Relaxed point defects in NaAuIn3Pb (Pmma)

Each is one defect in a periodic cell, named by the atoms that it adds and removes. Nearby atoms may have rearranged, and its site needn't be the most stable one. Unless it was free, the lattice is the bulk crystal's, which may come from another functional.

One interstitial H atom (Au6HIn18Na6Pb6), relaxed in r2SCAN with the lattice free:
37
Lattice="0.0003 -0.4542 8.0065 8.5917 0.0003 -0.0002 0.0005 13.7391 -0.768" pbc="T T T"
In 0.04 9.163 -0.449
In 4.274 9.164 -0.449
In 0.033 0.025 0.055
In 4.28 0.026 0.052
Pb 2.156 11.46 0.145
Pb 2.159 6.853 0.299
Pb 2.157 2.497 0.37
Au 6.452 13.145 1.087
Au 6.454 8.734 1.384
Au 6.453 4.205 1.589
In 4.83 11.045 2.038
In 8.076 11.046 2.037
In 4.848 6.548 2.175
In 8.06 6.548 2.175
In 4.723 2.163 2.359
In 8.184 2.164 2.36
Na 2.156 9 2.724
H 6.454 0.785 2.896
Na 2.159 4.507 2.932
Na 2.159 -0.085 3.208
Na 6.452 13.275 4.111
Na 6.455 8.844 4.307
Na 6.454 4.234 4.542
In 0.566 11.276 4.877
In 3.748 11.275 4.877
In 0.561 6.707 5.015
In 3.755 6.709 5.014
In 0.542 2.118 5.284
In 3.774 2.117 5.284
Au 2.157 9.042 5.663
Au 2.159 4.479 5.874
Au 2.156 -0.078 6.158
Pb 6.452 6.549 6.794
Pb 6.453 10.93 6.752
Pb 6.455 1.801 7.157
In 4.434 4.251 7.596
In 8.475 4.252 7.596
